Relaxed structures from a DFT study of As on C's site next to Mg on C's site in C (Fd-3m)

They can include metastable forms and reference structures, such as a clean host or a free molecule. Learned potentials proposed many of the starting structures, and made any amorphous part.

A periodic cell (AsC254Mg, net moment 1 μB), relaxed in HSE06:
256
Lattice="-7.0907 7.0907 7.0907 7.0907 -7.0907 7.0907 7.0907 7.0907 -7.0907" pbc="T T T"
C 6.15 7.989 -4.357
C 7.853 6.12 -4.348
C 5.307 5.312 -3.539
C 8.845 5.306 -3.533
C 7.04 7.079 -3.493
C 5.272 8.862 -3.496
C 9.748 2.66 -2.66
C 4.43 4.431 -2.658
C 7.974 4.419 -2.646
C 6.177 6.201 -2.625
C 4.404 7.978 -2.63
C 7.095 1.772 -1.773
C 5.329 3.549 -1.776
C 8.862 3.54 -1.768
C 3.55 5.329 -1.773
C 7.087 5.316 -1.762
C 1.77 7.091 -1.771
C 5.301 7.092 -1.752
C 3.53 8.86 -1.759
C 9.747 0.886 -0.886
C 0.969 2.717 -0.945
C 4.454 2.668 -0.896
C 7.98 2.657 -0.884
C 11.519 2.658 -0.885
C 6.21 4.434 -0.882
C 2.677 4.453 -0.89
C 0.886 6.207 -0.886
C 4.429 6.211 -0.876
C 2.651 7.977 -0.878
C 6.201 7.979 -0.877
C 4.429 9.745 -0.881
C 2.662 11.489 -0.914
C 2.027 1.896 -0.123
C 1.784 12.356 -0.05
C 7.094 0.004 0.002
C 5.331 1.778 -0.005
C 8.863 1.772 0.001
C 12.377 1.761 0.012
C 7.095 3.546 0
C 0.012 3.576 0.012
C 3.594 3.592 0.002
C 1.779 5.327 0
C 5.332 5.333 0.004
C 0 7.091 0.001
C 3.542 7.093 0.006
C 1.769 8.86 0.002
C 3.548 10.625 -0.003
Mg 0.327 1.446 0.327
C 6.208 -0.886 0.886
C 9.744 -0.888 0.889
C 4.449 0.89 0.883
C 7.978 0.887 0.886
C 11.509 0.877 0.896
C 2.733 2.713 0.875
C 6.213 2.662 0.885
C 9.747 2.659 0.887
C 0.896 4.445 0.896
C 7.98 4.432 0.885
C 4.46 4.459 0.885
C -0.886 6.207 0.887
C 2.66 6.21 0.889
C 6.212 6.212 0.887
C 0.886 7.976 0.886
C 4.431 7.978 0.889
C 2.658 9.746 0.886
C 0.883 11.505 0.883
C -0.945 2.717 0.97
As 1.594 0.179 1.594
C 7.091 -1.771 1.773
C 5.324 0.002 1.77
C 8.861 0.001 1.772
C 12.399 -0.007 1.779
C 3.598 1.823 1.784
C 7.094 1.77 1.769
C 10.627 1.773 1.779
C 8.863 3.544 1.77
C 1.779 3.555 1.779
C 5.339 3.562 1.771
C 0 5.327 1.779
C 3.551 5.326 1.772
C 7.097 5.321 1.77
C -1.772 7.091 1.77
C 1.771 7.093 1.772
C 5.319 7.093 1.772
C 0.002 8.86 1.769
C 3.544 8.863 1.773
C 1.77 10.63 1.77
C -0.05 12.356 1.784
C -0.123 1.896 2.027
C 6.203 -2.658 2.657
C 4.428 -0.878 2.651
C 7.976 -0.882 2.655
C 11.514 -0.891 2.663
C 6.208 0.887 2.658
C 9.744 0.884 2.66
C 2.743 1.01 2.743
C 0.874 2.713 2.733
C 4.465 2.686 2.663
C 7.977 2.651 2.651
C 11.501 2.662 2.677
C 2.663 4.44 2.663
C 6.215 4.434 2.652
C 9.746 4.432 2.657
C -0.89 4.453 2.677
C 0.889 6.21 2.66
C 4.431 6.207 2.656
C -0.878 7.977 2.651
C 2.655 7.977 2.655
C 0.886 9.746 2.658
C -0.914 11.489 2.663
C 2.651 11.526 2.651
C 3.542 -3.542 3.543
C 7.093 -3.542 3.542
C 5.315 -1.77 3.543
C 8.862 -1.763 3.536
C 7.091 0 3.544
C 5.329 1.776 3.548
C 8.861 1.766 3.542
C 7.094 3.532 3.53
C 5.317 5.313 3.535
C 8.863 5.313 3.538
C 0.006 7.093 3.542
C 3.536 7.092 3.536
C 7.09 7.085 3.537
C -1.759 8.86 3.53
C 1.773 8.863 3.544
C 5.314 8.861 3.542
C -0.004 10.625 3.548
C 3.557 0.018 3.557
C 10.628 0 3.551
C 1.784 1.823 3.598
C 10.625 3.546 3.55
C 0.001 3.592 3.595
C 3.551 3.556 3.552
C -1.773 5.329 3.55
C 1.772 5.326 3.551
C 4.43 -2.657 4.43
C 7.982 -2.641 4.413
C 2.651 -0.878 4.428
C 6.203 -0.885 4.431
C 9.747 -0.883 4.431
C 0.883 0.89 4.449
C 4.444 0.889 4.444
C 7.975 0.883 4.431
C 9.743 2.648 4.43
C 6.208 2.653 4.43
C -2.659 4.431 4.431
C 4.432 4.433 4.432
C 7.976 4.403 4.404
C -0.876 6.211 4.43
C 2.655 6.207 4.431
C 6.201 6.186 4.411
C -2.631 7.978 4.404
C 0.889 7.978 4.431
C 4.413 7.972 4.413
C -0.881 9.745 4.43
C -0.896 2.668 4.454
C 2.662 2.686 4.465
C 0.885 4.459 4.46
C 5.321 -3.548 5.321
C 8.888 -3.506 5.278
C 3.542 -1.77 5.315
C 7.093 -1.769 5.315
C 1.77 0.002 5.324
C 5.323 0.001 5.323
C -0.005 1.778 5.331
C 3.548 1.776 5.329
C 7.091 1.768 5.318
C -1.776 3.549 5.329
C 5.315 3.534 5.315
C 8.861 3.524 5.301
C 1.771 3.562 5.339
C -3.539 5.312 5.307
C 0.004 5.333 5.332
C 3.535 5.313 5.318
C 7.092 5.269 5.272
C -1.752 7.092 5.301
C 1.772 7.093 5.319
C 5.278 7.065 5.278
C -3.496 8.862 5.272
C 3.541 8.861 5.315
C 6.146 7.894 6.146
C 2.657 -2.658 6.203
C 6.205 -2.656 6.205
C 0.886 -0.886 6.208
C 4.43 -0.885 6.203
C 2.658 0.887 6.208
C 6.206 0.884 6.206
C 0.885 2.662 6.213
C 4.429 2.653 6.209
C 7.975 2.65 6.201
C -0.882 4.434 6.21
C 2.652 4.434 6.215
C 6.195 4.41 6.195
C 7.965 6.13 6.15
C -2.626 6.201 6.177
C 0.887 6.212 6.213
C 4.41 6.186 6.201
C -4.358 7.989 6.15
C -0.878 7.979 6.201
C 6.967 6.836 6.967
C -3.493 7.079 7.041
C 3.541 -3.542 7.093
C 1.773 -1.771 7.091
C 5.314 -1.769 7.093
C 0.002 0.004 7.094
C 3.544 0 7.091
C -1.773 1.772 7.096
C 1.769 1.77 7.094
C 5.317 1.768 7.091
C 0 3.546 7.096
C 3.53 3.532 7.095
C 7.086 3.533 7.086
C -1.762 5.316 7.087
C 1.77 5.321 7.097
C 5.272 5.269 7.092
C 3.536 7.085 7.091
C -4.348 6.12 7.853
C 4.413 -2.641 7.982
C 2.655 -0.882 7.977
C 0.886 0.887 7.978
C 4.431 0.883 7.976
C -0.884 2.657 7.98
C 2.651 2.651 7.978
C 6.201 2.65 7.976
C -2.647 4.419 7.974
C 0.885 4.432 7.98
C 4.404 4.403 7.976
C 6.15 6.13 7.965
C -3.534 5.306 8.845
C 5.278 -3.506 8.889
C 3.536 -1.763 8.863
C 1.771 0.001 8.861
C 0 1.772 8.863
C 3.542 1.766 8.861
C -1.768 3.54 8.862
C 1.77 3.544 8.863
C 5.301 3.524 8.862
C 3.537 5.313 8.863
C 0.889 -0.888 9.745
C 4.431 -0.883 9.747
C -0.886 0.886 9.748
C 2.66 0.884 9.745
C 4.429 2.648 9.743
C -2.66 2.66 9.748
C 0.886 2.659 9.748
C 2.656 4.432 9.746
C 3.551 0 10.628
C 1.779 1.773 10.627
C 3.55 3.546 10.626
C 2.663 -0.891 11.514
C 0.896 0.877 11.509
C -0.886 2.658 11.52
C 2.677 2.662 11.501
C 1.779 -0.007 12.4
C 0.012 1.761 12.378

A periodic cell (AsC254Mg, charge -1), relaxed in r2SCAN:
256
Lattice="-7.1201 7.1201 7.1201 7.1201 -7.1201 7.1201 7.1201 7.1201 -7.1201" pbc="T T T"
C 6.181 8.032 -4.391
C 7.904 6.126 -4.347
C 5.33 5.337 -3.557
C 8.883 5.314 -3.534
C 7.078 7.11 -3.515
C 5.294 8.896 -3.515
C 9.789 2.669 -2.67
C 8.011 4.43 -2.65
C 4.449 4.452 -2.672
C 6.205 6.231 -2.642
C 4.422 8.014 -2.643
C 7.124 1.78 -1.781
C 5.35 3.564 -1.784
C 8.898 3.551 -1.771
C 7.117 5.338 -1.77
C 3.564 5.352 -1.782
C 5.324 7.123 -1.762
C 3.545 8.897 -1.768
C 0.975 2.73 -0.951
C 9.788 0.89 -0.891
C 4.471 2.68 -0.9
C 8.013 2.666 -0.887
C 11.57 2.668 -0.889
C 2.686 4.473 -0.897
C 6.236 4.454 -0.887
C 0.891 6.234 -0.891
C 4.449 6.239 -0.882
C 2.662 8.012 -0.883
C 4.448 9.787 -0.886
C 2.67 11.542 -0.916
C 2.025 1.949 -0.17
C 7.124 0.005 0.001
C 5.351 1.785 -0.006
C 8.899 1.779 0
C 12.435 1.771 0.009
C 0.011 3.587 0.009
C 3.607 3.607 0.004
C 7.124 3.561 0
C 1.785 5.35 -0.002
C 5.354 5.357 0.003
C 0.002 7.122 0
C 3.557 7.124 0.004
C 1.777 8.898 0.001
C 3.564 10.67 -0.005
C 1.792 12.415 -0.044
Mg 0.395 1.386 0.394
C 6.235 -0.889 0.888
C 9.785 -0.889 0.89
C 4.465 0.893 0.887
C 8.011 0.892 0.888
C 11.559 0.884 0.896
C 2.73 2.72 0.868
C 6.238 2.674 0.887
C 9.788 2.671 0.889
C 0.898 4.463 0.896
C 4.478 4.48 0.886
C 8.012 4.452 0.888
C -0.889 6.234 0.889
C 2.671 6.236 0.89
C 6.238 6.239 0.888
C 0.89 8.01 0.888
C 4.45 8.012 0.891
C 2.67 9.787 0.888
C 0.888 11.556 0.887
C -0.949 2.73 0.974
As 1.646 0.135 1.644
C 7.121 -1.778 1.778
C 5.347 0.002 1.778
C 8.898 0.003 1.777
C 12.452 -0.003 1.783
C 3.607 1.824 1.79
C 7.124 1.779 1.775
C 10.672 1.782 1.784
C 1.785 3.569 1.783
C 5.36 3.577 1.777
C 8.899 3.56 1.776
C 0 5.35 1.784
C 3.565 5.349 1.778
C 7.126 5.345 1.776
C 1.778 7.123 1.777
C 5.341 7.123 1.778
C 0.003 8.898 1.775
C 3.559 8.9 1.778
C 1.779 10.674 1.778
C -0.042 12.415 1.79
C -0.168 1.949 2.024
C 4.455 -0.886 2.666
C 8.011 -0.883 2.663
C 11.563 -0.891 2.671
C 6.235 0.891 2.668
C 9.785 0.889 2.669
C 0.869 2.72 2.729
C 4.48 2.696 2.669
C 8.01 2.663 2.661
C 11.548 2.676 2.685
C -0.895 4.474 2.685
C 2.672 4.458 2.671
C 6.239 4.453 2.661
C 0.892 6.236 2.669
C 4.448 6.233 2.664
C -0.882 8.012 2.661
C 2.664 8.011 2.663
C 0.89 9.787 2.668
C -0.915 11.542 2.669
C 2.667 11.567 2.666
C 2.775 0.997 2.773
C 8.898 -1.767 3.546
C 7.125 3.548 3.543
C 5.339 5.338 3.548
C 3.548 7.123 3.546
C 7.12 7.116 3.55
C -1.766 8.897 3.543
C 7.123 -3.555 3.554
C 5.341 -1.779 3.558
C 3.587 0.018 3.586
C 7.121 0.001 3.558
C 10.672 0.002 3.564
C 1.792 1.824 3.605
C 5.352 1.784 3.562
C 8.898 1.775 3.555
C 0.006 3.607 3.606
C 3.565 3.571 3.563
C 10.67 3.562 3.562
C 1.779 5.349 3.564
C 8.899 5.336 3.551
C -1.781 5.352 3.562
C 0.006 7.124 3.555
C 1.78 8.9 3.558
C 5.337 8.898 3.554
C -0.003 10.67 3.562
C 4.451 -2.67 4.449
C 8.016 -2.646 4.425
C 6.232 -0.888 4.45
C 9.788 -0.884 4.446
C 8.009 0.889 4.448
C 6.234 2.666 4.446
C 9.783 2.662 4.447
C 8.008 4.423 4.42
C -2.67 4.452 4.448
C 4.45 4.452 4.448
C -0.881 6.239 4.447
C 2.665 6.233 4.446
C 6.225 6.215 4.426
C -2.642 8.014 4.42
C 0.892 8.012 4.448
C 4.427 8.005 4.425
C -0.885 9.787 4.446
C 2.667 -0.886 4.453
C 0.888 0.893 4.464
C 4.472 0.891 4.47
C -0.899 2.68 4.469
C 2.67 2.696 4.478
C 0.887 4.48 4.477
C 5.344 -3.563 5.343
C 8.916 -3.514 5.294
C 3.56 -1.779 5.34
C 7.123 -1.775 5.335
C 1.779 0.002 5.345
C 5.351 0.003 5.349
C 8.898 0.002 5.34
C -0.004 1.785 5.35
C 7.121 1.777 5.339
C 8.899 3.542 5.322
C -1.783 3.564 5.348
C 5.338 3.552 5.336
C -3.555 5.337 5.329
C 3.55 5.338 5.338
C 7.126 5.294 5.293
C -1.76 7.123 5.322
C 1.779 7.124 5.34
C 5.295 7.106 5.294
C -3.513 8.895 5.293
C 3.556 8.898 5.335
C 3.564 1.784 5.35
C 1.779 3.577 5.358
C 0.005 5.357 5.352
C 2.669 -2.67 6.23
C 6.233 -2.668 6.231
C 0.89 -0.889 6.233
C 4.452 -0.888 6.23
C -0.892 0.893 6.236
C 2.67 0.891 6.233
C 6.235 0.888 6.234
C 0.889 2.674 6.236
C 4.448 2.666 6.233
C 8.009 2.663 6.226
C 6.222 4.431 6.22
C -0.886 4.454 6.234
C 2.663 4.453 6.238
C -2.64 6.231 6.204
C 0.89 6.239 6.237
C 4.428 6.215 6.223
C 7.989 6.171 6.18
C 6.171 7.926 6.169
C -4.39 8.032 6.18
C -0.882 8.013 6.226
C 6.952 6.876 6.95
C 3.556 -3.556 7.122
C 1.78 -1.778 7.12
C 5.337 -1.775 7.122
C 0.002 0.005 7.122
C 3.559 0.001 7.12
C -1.78 1.78 7.123
C 1.777 1.779 7.122
C 5.341 1.777 7.12
C 3.545 3.548 7.123
C 7.116 3.55 7.114
C 0.001 3.561 7.123
C -1.768 5.338 7.116
C 1.778 5.345 7.124
C 5.295 5.294 7.124
C -3.513 7.11 7.076
C 3.551 7.116 7.118
C -4.345 6.126 7.903
C 4.427 -2.646 8.015
C 2.664 -0.883 8.009
C 0.89 0.892 8.01
C 4.45 0.889 8.008
C -0.885 2.666 8.011
C 2.662 2.663 8.008
C 6.228 2.663 8.007
C -2.648 4.43 8.009
C 4.422 4.423 8.006
C 0.889 4.452 8.011
C 6.181 6.171 7.987
C 5.295 -3.514 8.914
C 3.548 -1.767 8.897
C 1.778 0.003 8.896
C 5.341 0.002 8.896
C 0.002 1.779 8.898
C 3.557 1.775 8.896
C 5.324 3.542 8.897
C -1.769 3.551 8.896
C 1.778 3.56 8.898
C -3.533 5.314 8.881
C 3.552 5.336 8.898
C 2.665 -2.667 9.786
C 0.892 -0.889 9.784
C 4.448 -0.884 9.786
C -0.889 0.89 9.786
C 2.671 0.889 9.784
C -2.669 2.669 9.787
C 0.891 2.671 9.786
C 4.449 2.662 9.781
C -0.888 4.45 9.787
C 2.668 4.453 9.784
C 3.565 0.002 10.671
C 1.785 1.782 10.67
C -3.56 3.56 10.678
C 3.564 3.562 10.668
C 2.686 2.676 11.546
C 2.672 -0.891 11.561
C 0.898 0.884 11.557
C -0.887 2.668 11.568
C 0.011 1.771 12.433
C 1.785 -0.004 12.451

A periodic cell (AsC254Mg, charge -1), relaxed in HSE06:
256
Lattice="-7.0907 7.0907 7.0907 7.0907 -7.0907 7.0907 7.0907 7.0907 -7.0907" pbc="T T T"
C 7.974 6.2 -4.431
C 6.201 7.97 -4.429
C 5.33 5.317 -3.558
C 3.548 3.548 -3.549
C 7.09 3.547 -3.546
C 8.857 5.316 -3.549
C 7.091 7.083 -3.54
C 5.313 8.854 -3.541
C 6.205 2.661 -2.658
C 9.744 2.664 -2.661
C 4.455 4.437 -2.683
C 7.974 4.431 -2.659
C 6.208 6.202 -2.661
C 4.431 7.976 -2.659
C 3.541 1.777 -1.769
C 7.092 1.784 -1.762
C 5.321 3.548 -1.776
C 8.859 3.547 -1.772
C 3.591 5.333 -1.818
C 7.091 5.316 -1.771
C 5.328 7.095 -1.773
C 3.547 8.873 -1.775
C 2.656 0.885 -0.884
C 6.205 0.888 -0.884
C 9.744 0.884 -0.882
C 4.432 2.661 -0.884
C 7.974 2.665 -0.881
C 11.503 2.651 -0.894
C 6.206 4.433 -0.886
C 9.742 4.431 -0.889
C 2.718 4.511 -0.946
C 4.452 6.22 -0.891
C 7.976 6.197 -0.878
C 2.666 7.996 -0.894
C 2.653 11.525 -0.881
C 0.885 13.293 -0.886
C 1.944 5.563 -0.172
C 3.548 -0.004 0.003
C 7.09 -0.001 0.001
C 1.763 1.749 0.009
C 12.361 1.727 0.005
C 5.321 1.769 0.003
C 8.859 1.773 0.001
C 7.091 3.547 0.002
C 10.625 3.542 -0.004
C 3.568 3.555 0.009
C 5.325 5.323 0
C 8.859 5.315 0.003
C 3.59 7.138 0.005
C 7.092 7.087 0.006
C 1.776 8.874 -0.004
C 0.003 10.64 0.003
C 1.77 12.408 0.002
Mg 1.373 3.945 0.399
C 2.658 -0.888 0.887
C 0.879 0.876 0.893
C 4.455 0.863 0.892
C 7.974 0.886 0.886
C 11.493 0.858 0.884
C 6.206 2.66 0.887
C 9.742 2.657 0.885
C 4.441 4.439 0.894
C 7.975 4.432 0.886
C 6.208 6.205 0.888
C 2.708 6.265 0.868
C 0.888 7.991 0.884
C 4.46 8.006 0.884
C -0.887 9.754 0.886
C 2.661 9.757 0.885
C 0.886 11.524 0.886
C -0.887 13.291 0.888
C 2.718 2.599 0.966
As 0.127 5.19 1.645
C 1.772 -0.008 1.778
C 5.33 -0.012 1.771
C 8.857 -0.003 1.771
C 12.403 -0.007 1.772
C 3.591 1.727 1.788
C -0.006 1.766 1.778
C 7.091 1.774 1.771
C 10.616 1.757 1.771
C 5.325 3.545 1.778
C 8.859 3.548 1.769
C 3.552 5.323 1.778
C 7.092 5.316 1.771
C 1.815 7.137 1.784
C 5.325 7.096 1.772
C 0 8.87 1.772
C 3.561 8.883 1.771
C -1.772 10.637 1.772
C 1.77 10.64 1.769
C 0.001 12.407 1.771
C 1.944 3.374 2.017
C 9.749 -2.658 2.657
C 4.433 -0.891 2.657
C 7.974 -0.886 2.655
C 11.524 -0.888 2.655
C 2.663 0.866 2.674
C 6.208 0.885 2.657
C 9.74 0.885 2.652
C 0.904 2.609 2.719
C 11.492 2.634 2.66
C 4.452 2.654 2.674
C 7.976 2.667 2.651
C 2.708 4.413 2.719
C 6.208 4.434 2.659
C 9.745 4.432 2.659
C 4.438 6.207 2.661
C 7.976 6.199 2.653
C -0.885 7.982 2.657
C 2.684 8.007 2.66
C 0.886 9.754 2.659
C -0.881 11.523 2.653
C 2.65 11.523 2.651
C -0.995 4.325 2.767
C 0.993 6.313 2.767
C 5.312 -1.773 3.538
C 8.863 -1.768 3.538
C 3.545 -0.01 3.549
C 7.091 0.005 3.538
C 10.636 0.004 3.535
C 5.328 1.772 3.549
C 8.859 1.786 3.53
C 10.624 3.543 3.549
C 7.092 3.551 3.542
C 8.862 5.318 3.544
C 3.554 7.095 3.55
C 7.092 7.078 3.533
C -1.773 8.865 3.545
C 1.775 8.875 3.549
C 5.314 8.863 3.535
C 3.531 10.64 3.53
C 1.767 1.727 3.592
C -0.012 3.503 3.592
C 3.59 3.551 3.592
C -1.802 5.303 3.574
C 1.815 5.329 3.592
C 5.325 5.317 3.55
C 0.015 7.12 3.574
C 9.747 -4.429 4.431
C 4.403 -2.661 4.403
C 7.969 -2.652 4.421
C 2.649 -0.893 4.43
C 6.201 -0.884 4.425
C 9.754 -0.871 4.411
C 4.431 0.887 4.431
C 7.978 0.915 4.403
C 6.21 2.669 4.43
C 9.745 2.664 4.43
C 0.888 4.43 4.446
C 7.977 4.434 4.431
C -4.434 6.203 4.433
C -0.885 6.202 4.437
C 6.206 6.2 4.43
C -2.66 7.978 4.433
C 4.432 7.977 4.432
C 0.888 0.858 4.46
C -0.888 2.634 4.462
C 2.666 2.651 4.451
C -2.682 4.432 4.454
C 4.46 4.43 4.46
C 2.684 6.206 4.462
C 0.885 8 4.454
C 5.271 -3.54 5.273
C 8.854 -3.536 5.295
C 3.525 -1.774 5.302
C 7.085 -1.768 5.311
C 1.768 -0.015 5.332
C 5.313 0.005 5.308
C 8.857 0.047 5.273
C 0.001 1.757 5.338
C 3.547 1.77 5.327
C 7.092 1.792 5.302
C -1.777 3.543 5.33
C 1.776 3.542 5.329
C 5.333 3.55 5.332
C 8.861 3.55 5.319
C -3.557 5.316 5.329
C 0 5.317 5.325
C 3.561 5.317 5.338
C 7.092 5.318 5.319
C -1.773 7.091 5.32
C 1.775 7.095 5.33
C 5.314 7.081 5.317
C 3.536 8.861 5.316
C 7.897 -4.492 6.144
C 6.143 -2.677 6.154
C 4.401 -0.885 6.179
C 7.995 -0.826 6.154
C -0.88 0.885 6.214
C 2.654 0.884 6.209
C 6.203 0.917 6.179
C -2.658 2.664 6.209
C 0.887 2.657 6.212
C 4.433 2.664 6.209
C 7.978 2.667 6.202
C -0.887 4.432 6.209
C 2.661 4.431 6.212
C 6.212 4.432 6.213
C -2.661 6.203 6.206
C 0.886 6.204 6.209
C 4.433 6.198 6.214
C 6.189 7.956 6.199
C 6.846 -3.717 6.919
C 5.271 -1.761 7.048
C 7.079 0.047 7.048
C 3.533 0.004 7.088
C -1.758 1.786 7.095
C 1.771 1.773 7.095
C 5.314 1.784 7.088
C -3.546 3.55 7.092
C 0.003 3.548 7.094
C 3.544 3.547 7.095
C -1.772 5.318 7.092
C 1.77 5.315 7.094
C 5.321 5.316 7.097
C 3.531 7.076 7.095
C 7.085 7.083 7.09
C 6.096 -0.778 7.87
C 6.143 -4.482 7.959
C 4.417 -2.661 7.975
C 2.654 -0.886 7.977
C 0.886 0.886 7.979
C 4.409 0.909 7.977
C -0.879 2.667 7.977
C 2.653 2.664 7.98
C -2.659 4.434 7.976
C 0.886 4.432 7.978
C 4.431 4.431 7.979
C -0.881 6.199 7.978
C 2.65 6.197 7.977
C 5.288 0.029 8.848
C 5.271 -3.588 8.875
C 3.538 -1.773 8.863
C 1.771 -0.001 8.863
C 0.001 1.774 8.863
C 3.534 1.784 8.861
C 1.77 3.547 8.863
C -1.77 3.551 8.861
C -3.547 5.318 8.861
C 0.001 5.316 8.862
C 3.543 5.316 8.863
C 4.426 -0.889 9.747
C -0.885 0.885 9.745
C 2.657 0.888 9.748
C -2.658 2.669 9.743
C 0.885 2.66 9.748
C 4.43 2.661 9.748
C -0.887 4.434 9.745
C 3.543 0 10.636
C 1.769 1.769 10.632
C -0.006 3.545 10.628
C 0.88 0.863 11.499
C -0.902 2.654 11.502
C 1.769 -0.004 12.405
C -0.016 1.727 12.363
